Relaxed structures: P-3m1 Er2O2Se(01-11) on R3m InSe(0001)

4 cells of Er2O2Se(01-11) on 8 of InSe(0001), with [11-2-3] along [1-210]; the film is strained by +4.5% and −4.7% in the plane and +0.6% along its normal. The learned potential PET-MAD placed the film on the substrate, for up to three pairs of terminations. DFT then relaxed up to 6 Å on each side of the interface, with the rest of the substrate held and the rest of the film rigid, and the same atoms of each slab alone.

The interface (56 Er, 48 In, 56 O and 76 Se atoms), relaxed in r2SCAN+rVV10:
236
Lattice="-8.044 0 0 4.022 -13.9326 0 0 0 57.6" pbc="T T F"
Se -4.017 -13.927 6.686
Se 0.005 -13.927 6.686
Se -2.006 -10.444 6.686
Se 2.016 -10.444 6.686
Se -4.017 -6.96 6.686
Se 0.005 -6.96 6.686
Se -6.028 -3.477 6.686
Se -2.006 -3.477 6.686
In -4.017 -11.604 7.959
In 0.005 -11.604 7.959
In -2.006 -8.121 7.959
In 2.016 -8.121 7.959
In -4.017 -4.638 7.959
In 0.005 -4.638 7.959
In -6.028 -1.155 7.959
In -2.006 -1.155 7.959
In -4.022 -11.611 10.754
In 0 -11.611 10.754
In -2.011 -8.127 10.754
In 2.011 -8.127 10.754
In -4.022 -4.644 10.754
In 0 -4.644 10.754
In -6.033 -1.161 10.754
In -2.011 -1.161 10.754
Se -2.011 -10.45 12.025
Se 2.011 -10.45 12.025
Se -4.022 -6.966 12.025
Se 0 -6.966 12.025
Se -6.033 -3.483 12.025
Se -2.011 -3.483 12.025
Se -4.022 0 12.025
Se 0 0 12.025
Se -4.022 -11.611 15.129
Se 0 -11.611 15.129
Se -2.011 -8.127 15.129
Se 2.011 -8.127 15.129
Se -4.022 -4.644 15.129
Se 0 -4.644 15.129
Se -6.033 -1.161 15.129
Se -2.011 -1.161 15.129
In -2.011 -12.772 16.399
In 2.011 -12.772 16.399
In -4.022 -9.288 16.399
In 0 -9.288 16.399
In -6.033 -5.805 16.399
In -2.011 -5.805 16.399
In -4.022 -2.322 16.399
In 0 -2.322 16.399
In -2.011 -12.772 19.187
In 2.011 -12.772 19.187
In -4.022 -9.288 19.187
In 0 -9.288 19.187
In -6.033 -5.805 19.187
In -2.011 -5.805 19.187
In -4.022 -2.322 19.187
In 0 -2.322 19.187
Se -4.022 -11.611 20.457
Se 0 -11.611 20.457
Se -2.011 -8.127 20.457
Se 2.011 -8.127 20.457
Se -4.022 -4.644 20.457
Se 0 -4.644 20.457
Se -6.033 -1.161 20.457
Se -2.011 -1.161 20.457
Se -2.011 -12.772 23.562
Se 2.011 -12.772 23.562
Se -4.022 -9.288 23.562
Se 0 -9.288 23.562
Se -6.033 -5.805 23.562
Se -2.011 -5.805 23.562
Se -4.022 -2.322 23.562
Se 0 -2.322 23.562
In -2.017 -10.445 24.806
In 2.01 -10.449 24.814
In -4.028 -6.962 24.822
In -0.004 -6.966 24.834
In -6.03 -3.482 24.842
In -8.037 -0.002 24.826
In -4.017 -0.001 24.828
In -2.006 -3.485 24.851
In -2.021 -10.459 27.567
In 1.976 -10.493 27.581
In -4.077 -6.968 27.598
In -0.076 -7.014 27.628
In -6.01 -3.477 27.645
In -7.982 -0.013 27.61
In -3.938 -0.012 27.623
In -1.984 -3.511 27.678
Se -4.066 -9.291 28.812
Se -1.941 -12.751 28.852
Se 2.099 -12.781 28.892
Se -0.029 -9.339 28.868
Se -2.084 -5.859 28.924
Se -6.105 -5.821 28.858
Se -3.992 -2.327 28.935
Se 0.042 -2.317 28.923
O -4.545 -7.174 31.514
O -5.585 -3.687 31.51
O -3.543 -10.681 31.551
O -6.598 -0.222 31.551
Se 1.081 -11.38 32.043
Se -1.934 -0.937 32.035
Er -4.028 -12.668 32.143
Er -5 -9.173 32.113
Se 0.097 -7.897 32.067
Er -6.027 -5.694 32.095
Se -0.909 -4.419 32.053
Er -7.061 -2.222 32.115
Er -3.662 -3.18 32.449
Er -0.644 -13.646 32.486
Er -1.625 -10.162 32.495
Er -2.633 -6.661 32.458
O -2.079 -12.173 33.246
O -3.075 -8.675 33.224
O -4.088 -5.189 33.212
O -5.101 -1.722 33.229
O 3.458 -12.701 34.29
O 2.467 -9.216 34.272
O 1.46 -5.732 34.273
O 0.443 -2.251 34.285
Er 1.955 -11.216 35.012
Er 0.956 -7.732 35.005
Er -0.053 -4.257 35.007
Er -1.065 -0.776 35.014
Se 0.199 -13.456 35.2
Se -0.805 -9.972 35.206
Se -1.812 -6.489 35.196
Se -2.818 -3.007 35.192
Er -3.6 -8.735 35.346
Er -4.606 -5.254 35.337
Er -5.615 -1.777 35.347
Er -2.598 -12.224 35.36
O -4.097 -10.748 36.069
O -5.1 -7.268 36.066
O -6.106 -3.789 36.068
O -7.114 -0.305 36.071
O 1.5 -11.236 37.238
O 0.495 -7.753 37.238
O -0.511 -4.269 37.238
O -1.516 -0.786 37.238
Er 0.992 -13.229 38.003
Er -0.013 -9.745 38.003
Er -1.019 -6.262 38.003
Er -2.024 -2.779 38.003
Se -1.761 -12.026 38.124
Se -2.767 -8.543 38.124
Se -3.772 -5.06 38.124
Se -4.778 -1.577 38.124
Er -4.515 -10.821 38.244
Er -5.52 -7.338 38.244
Er -6.526 -3.855 38.244
Er -7.531 -0.372 38.244
O 3.022 -12.815 39.009
O 2.016 -9.332 39.009
O 1.011 -5.849 39.009
O 0.005 -2.366 39.009
O 0.562 -13.31 40.19
O -0.444 -9.827 40.19
O -1.449 -6.344 40.19
O -2.455 -2.861 40.19
Er -0.952 -11.82 40.956
Er -1.957 -8.337 40.956
Er -2.963 -4.854 40.956
Er -3.968 -1.37 40.956
Se -3.705 -10.617 41.076
Se -4.711 -7.134 41.076
Se -5.716 -3.651 41.076
Se -6.722 -0.168 41.076
Er 2.591 -12.896 41.197
Er 1.585 -9.412 41.197
Er 0.58 -5.929 41.197
Er -0.425 -2.446 41.197
O 1.078 -11.406 41.962
O 0.072 -7.923 41.962
O -0.933 -4.44 41.962
O -1.939 -0.957 41.962
O -1.382 -11.901 43.143
O -2.388 -8.418 43.143
O -3.393 -4.935 43.143
O -4.399 -1.452 43.143
Er -1.89 -13.894 43.908
Er -2.896 -10.411 43.908
Er -3.901 -6.928 43.908
Er -4.907 -3.445 43.908
Se 3.4 -12.692 44.029
Se 2.395 -9.209 44.029
Se 1.389 -5.725 44.029
Se 0.384 -2.242 44.029
Er 0.647 -11.487 44.149
Er -0.359 -8.004 44.149
Er -1.364 -4.521 44.149
Er -2.369 -1.037 44.149
O 0.139 -13.481 44.915
O -0.866 -9.998 44.915
O -1.872 -6.514 44.915
O -2.877 -3.031 44.915
O -3.313 -10.471 46.125
O -4.319 -6.988 46.125
O -5.324 -3.505 46.125
O -6.33 -0.022 46.125
Er -3.824 -12.488 46.867
Er -4.829 -9.005 46.867
Er -5.835 -5.522 46.867
Er -6.84 -2.039 46.867
Se 1.434 -11.253 47.012
Se 0.428 -7.77 47.012
Se -0.577 -4.287 47.012
Se -1.583 -0.803 47.012
Er -0.31 -13.493 47.197
Er -1.316 -10.01 47.197
Er -2.321 -6.527 47.197
Er -3.327 -3.043 47.197
O -1.826 -12.014 47.972
O -2.831 -8.531 47.972
O -3.837 -5.048 47.972
O -4.842 -1.565 47.972
O -4.334 -12.541 49.024
O -5.339 -9.058 49.024
O -6.345 -5.575 49.024
O -7.35 -2.092 49.024
Er 2.246 -11.07 49.803
Er 1.24 -7.587 49.803
Er 0.235 -4.103 49.803
Er -0.771 -0.62 49.803
Er -2.373 -12.051 50.169
Er -3.379 -8.568 50.169
Er -4.384 -5.085 50.169
Er -5.39 -1.602 50.169
Se 0.526 -13.304 50.274
Se -0.479 -9.821 50.274
Se -1.485 -6.338 50.274
Se -2.49 -2.854 50.274
O -3.878 -10.576 50.811
O -4.883 -7.093 50.811
O -5.889 -3.61 50.811
O -6.894 -0.127 50.811

The strained slab of P-3m1 Er2O2Se(01-11) alone (56 Er, 56 O and 28 Se atoms), relaxed in r2SCAN+rVV10:
140
Lattice="-8.044 0 0 4.022 -13.9326 0 0 0 33.6" pbc="T T F"
O -3.552 -10.643 7.23
O -4.558 -7.16 7.23
O -5.563 -3.677 7.23
O -6.569 -0.194 7.23
Se 1.096 -11.388 7.733
Se 0.09 -7.905 7.733
Se -0.915 -4.422 7.733
Se -1.921 -0.939 7.733
Er -4.018 -12.645 7.84
Er -5.023 -9.162 7.84
Er -6.029 -5.679 7.84
Er -7.034 -2.196 7.84
Er -0.629 -13.627 8.2
Er -1.634 -10.144 8.2
Er -2.64 -6.661 8.2
Er -3.645 -3.178 8.2
O -2.083 -12.154 8.952
O -3.088 -8.671 8.952
O -4.094 -5.188 8.952
O -5.099 -1.704 8.952
O 3.463 -12.694 9.995
O 2.457 -9.21 9.995
O 1.452 -5.727 9.995
O 0.446 -2.244 9.995
Er 1.952 -11.214 10.727
Er 0.947 -7.731 10.727
Er -0.059 -4.247 10.727
Er -1.065 -0.764 10.727
Se 0.198 -13.449 10.921
Se -0.807 -9.966 10.921
Se -1.813 -6.482 10.921
Se -2.818 -2.999 10.921
Er -2.601 -12.215 11.072
Er -3.606 -8.732 11.072
Er -4.612 -5.249 11.072
Er -5.617 -1.766 11.072
O -4.102 -10.746 11.788
O -5.107 -7.263 11.788
O -6.113 -3.78 11.788
O -7.118 -0.296 11.788
O 1.497 -11.227 12.962
O 0.491 -7.744 12.962
O -0.514 -4.26 12.962
O -1.52 -0.777 12.962
Er 0.989 -13.22 13.728
Er -0.017 -9.736 13.728
Er -1.022 -6.253 13.728
Er -2.028 -2.77 13.728
Se -1.765 -12.017 13.848
Se -2.77 -8.534 13.848
Se -3.776 -5.051 13.848
Se -4.781 -1.567 13.848
Er -4.518 -10.812 13.969
Er -5.524 -7.329 13.969
Er -6.529 -3.846 13.969
Er -7.535 -0.363 13.969
O 3.018 -12.806 14.734
O 2.013 -9.323 14.734
O 1.007 -5.84 14.734
O 0.002 -2.357 14.734
O 0.558 -13.301 15.915
O -0.447 -9.818 15.915
O -1.453 -6.335 15.915
O -2.458 -2.852 15.915
Er -0.955 -11.811 16.68
Er -1.961 -8.328 16.68
Er -2.966 -4.845 16.68
Er -3.972 -1.361 16.68
Se -3.709 -10.608 16.801
Se -4.714 -7.125 16.801
Se -5.72 -3.642 16.801
Se -6.725 -0.159 16.801
Er 2.587 -12.887 16.921
Er 1.582 -9.404 16.921
Er 0.576 -5.92 16.921
Er -0.429 -2.437 16.921
O 1.074 -11.397 17.686
O 0.069 -7.914 17.686
O -0.937 -4.431 17.686
O -1.942 -0.948 17.686
O -1.386 -11.892 18.867
O -2.391 -8.409 18.867
O -3.397 -4.926 18.867
O -4.402 -1.443 18.867
Er -1.894 -13.885 19.633
Er -2.899 -10.402 19.633
Er -3.905 -6.919 19.633
Er -4.91 -3.436 19.633
Se 3.397 -12.683 19.753
Se 2.391 -9.2 19.753
Se 1.386 -5.716 19.753
Se 0.38 -2.233 19.753
Er 0.643 -11.478 19.873
Er -0.362 -7.995 19.873
Er -1.368 -4.512 19.873
Er -2.373 -1.028 19.873
O 0.136 -13.472 20.639
O -0.87 -9.989 20.639
O -1.875 -6.505 20.639
O -2.881 -3.022 20.639
O -3.317 -10.462 21.849
O -4.322 -6.979 21.849
O -5.328 -3.496 21.849
O -6.333 -0.013 21.849
Er -3.827 -12.479 22.591
Er -4.833 -8.996 22.591
Er -5.838 -5.513 22.591
Er -6.844 -2.03 22.591
Se 1.43 -11.244 22.736
Se 0.425 -7.761 22.736
Se -0.581 -4.278 22.736
Se -1.586 -0.794 22.736
Er -0.314 -13.484 22.921
Er -1.32 -10.001 22.921
Er -2.325 -6.518 22.921
Er -3.33 -3.034 22.921
O -1.829 -12.005 23.697
O -2.835 -8.522 23.697
O -3.84 -5.039 23.697
O -4.846 -1.556 23.697
O -4.338 -12.532 24.749
O -5.343 -9.049 24.749
O -6.349 -5.566 24.749
O -7.354 -2.083 24.749
Er 2.242 -11.061 25.528
Er 1.237 -7.578 25.528
Er 0.231 -4.094 25.528
Er -0.774 -0.611 25.528
Er -2.377 -12.042 25.893
Er -3.382 -8.559 25.893
Er -4.388 -5.076 25.893
Er -5.393 -1.593 25.893
Se 0.523 -13.295 25.999
Se -0.483 -9.812 25.999
Se -1.488 -6.329 25.999
Se -2.494 -2.845 25.999
O -3.881 -10.567 26.535
O -4.887 -7.084 26.535
O -5.892 -3.601 26.535
O -6.898 -0.118 26.535
